Relaxed surfaces of ScCuZnBe3 (P-6m2)

Miller indices refer to the conventional cell with roughly a = 4.7 Å, c = 3.9 Å. A slab's termination, or an adsorbate's site, needn't be the most stable one. Unless it was free, the lattice is the bulk crystal's, which may come from another functional.

A (10-10) slab (12 Be, 4 Cu, 4 Sc and 4 Zn atoms), relaxed in r2SCAN with the first 9 atoms held:
24
Lattice="3.7873 0 0 0 4.695 0 0 0 29.8086" pbc="T T F"
Cu 0 0 12.871
Be 1.894 1.146 13.533
Be 1.894 3.549 13.533
Zn 0 2.348 14.227
Sc 0 0 15.582
Be 1.894 2.348 15.614
Cu 0 2.348 16.937
Be 1.894 1.201 17.599
Be 1.894 3.494 17.599
Sc 0 0 7.506
Be 1.894 2.348 7.639
Cu 0 2.348 8.787
Be 1.894 1.173 9.471
Be 1.894 3.522 9.471
Zn 0 0 10.195
Be 1.894 0 11.55
Sc 0 2.348 11.505
Zn 0 0 18.281
Be 1.894 0 19.672
Sc 0 2.348 19.652
Cu 0 0 21.118
Be 1.894 1.188 21.504
Be 1.894 3.507 21.504
Zn 0 2.348 22.281

A (11-21) slab (36 Be, 12 Cu, 12 Sc and 12 Zn atoms), relaxed in r2SCAN:
72
Lattice="8.132 0 0 0 8.9116 0 0 0 26.8717" pbc="T T F"
Be 4.099 7.43 7.813
Zn 6.913 1.261 8.269
Zn 2.765 5.628 8.286
Sc 4.103 1.139 8.486
Cu 1.332 1.272 8.526
Sc 8.131 5.468 8.525
Cu 5.387 5.702 8.483
Be 2.099 7.935 8.522
Be 6.047 7.952 8.475
Be 2.01 3.475 8.559
Be 6.056 3.482 8.605
Be 0.027 8.52 9.398
Be 4.09 4.072 9.457
Be 2.011 0.209 10.419
Be 6.097 0.265 10.447
Sc 8.108 2.474 10.447
Be 1.995 4.709 10.44
Be 6.108 4.677 10.417
Cu 1.312 6.926 10.435
Zn 6.797 6.931 10.424
Zn 2.723 2.443 10.459
Cu 5.385 2.455 10.471
Sc 4.044 6.893 10.462
Be 4.099 0.841 11.441
Be 0.029 5.286 11.41
Be 6.088 1.462 12.407
Sc 4.055 3.755 12.412
Be 2.008 5.917 12.381
Be 6.068 5.953 12.428
Zn 2.697 8.161 12.45
Cu 5.421 8.162 12.444
Sc 8.125 8.186 12.439
Be 2.018 1.498 12.468
Cu 1.348 3.703 12.46
Zn 6.764 3.705 12.459
Be 0.019 2.099 13.433
Be 4.085 6.558 13.439
Cu 1.355 0.495 14.428
Sc 4.059 0.471 14.433
Zn 6.763 0.497 14.422
Be 2.002 2.705 14.444
Zn 2.698 4.953 14.413
Cu 5.414 4.954 14.412
Be 6.084 7.16 14.404
Be 6.074 2.741 14.491
Sc 8.121 4.902 14.46
Be 2.022 7.195 14.464
Be 0.033 7.816 15.431
Be 4.095 3.371 15.462
Zn 2.731 1.727 16.448
Cu 5.378 1.732 16.437
Sc 8.11 1.764 16.41
Be 6.061 3.948 16.432
Cu 1.319 6.202 16.401
Sc 4.042 6.183 16.425
Zn 6.789 6.214 16.413
Be 2.031 8.392 16.425
Be 2.042 3.98 16.455
Be 6.077 8.449 16.453
Be 0.024 4.585 17.415
Be 4.093 0.138 17.474
Be 6.165 0.722 18.35
Sc 4.065 3.189 18.347
Be 1.99 5.175 18.266
Be 6.076 5.183 18.313
Cu 5.398 7.385 18.346
Be 1.981 0.706 18.396
Cu 1.321 2.956 18.389
Sc 0.037 7.519 18.386
Zn 6.831 3.029 18.586
Zn 2.847 7.397 18.603
Be 0.033 1.227 19.059

A (11-20) slab (15 Be, 5 Cu, 5 Sc and 5 Zn atoms), relaxed in r2SCAN:
30
Lattice="3.7873 0 0 0 8.132 0 0 0 26.5829" pbc="T T F"
Be 1.894 6.035 7.745
Zn 0 2.789 8.567
Cu 0 5.376 8.593
Sc 0 8.069 8.616
Be 1.894 4.101 8.87
Be 1.894 1.997 9.698
Be 1.894 6.123 9.841
Be 1.894 0.051 10.877
Cu 0 1.341 10.936
Sc 0 4.071 10.961
Zn 0 6.778 10.975
Be 1.894 2.044 12.018
Be 1.894 6.096 12.174
Sc 0 0.001 13.291
Zn 0 2.708 13.291
Be 1.894 4.099 13.291
Cu 0 5.432 13.291
Be 1.894 6.096 14.409
Be 1.894 2.044 14.565
Cu 0 1.341 15.647
Sc 0 4.071 15.622
Zn 0 6.778 15.608
Be 1.894 0.051 15.706
Be 1.894 6.123 16.741
Be 1.894 1.997 16.885
Be 1.894 4.101 17.713
Zn 0 2.789 18.016
Cu 0 5.376 17.989
Sc 0 8.069 17.967
Be 1.894 6.035 18.838

A (10-11) slab (15 Be, 5 Cu, 5 Sc and 5 Zn atoms), relaxed in r2SCAN with the first 11 atoms held:
30
Lattice="4.695 0 0 2.3475 5.5566 0 0 0 27.8327" pbc="T T F"
Be 1.201 2.396 12.058
Be 3.494 2.396 12.058
Sc 4.695 5.163 12.069
Cu 2.348 4.171 12.993
Be 4.695 0.874 13.476
Zn 4.695 3.179 13.916
Sc 2.348 2.187 14.84
Be 3.494 4.977 14.829
Be 5.896 4.977 14.829
Cu 4.695 1.196 15.764
Be 4.695 3.455 16.247
Cu 4.695 4.623 7.568
Be 2.348 1.329 8.099
Zn 2.348 3.677 8.089
Be 3.531 5.357 9.314
Be 5.859 5.357 9.314
Sc 4.695 2.669 9.354
Cu 2.348 1.567 10.269
Be 2.348 3.851 10.653
Zn 4.695 0.609 11.154
Zn 2.348 0.205 16.681
Be 1.143 1.988 17.622
Be 3.552 1.988 17.622
Sc 2.348 4.798 17.605
Cu 4.695 3.756 18.541
Be 2.348 0.516 19.033
Zn 2.348 2.793 19.512
Sc 4.695 1.593 20.19
Be 3.469 4.656 20.18
Be 5.921 4.656 20.18
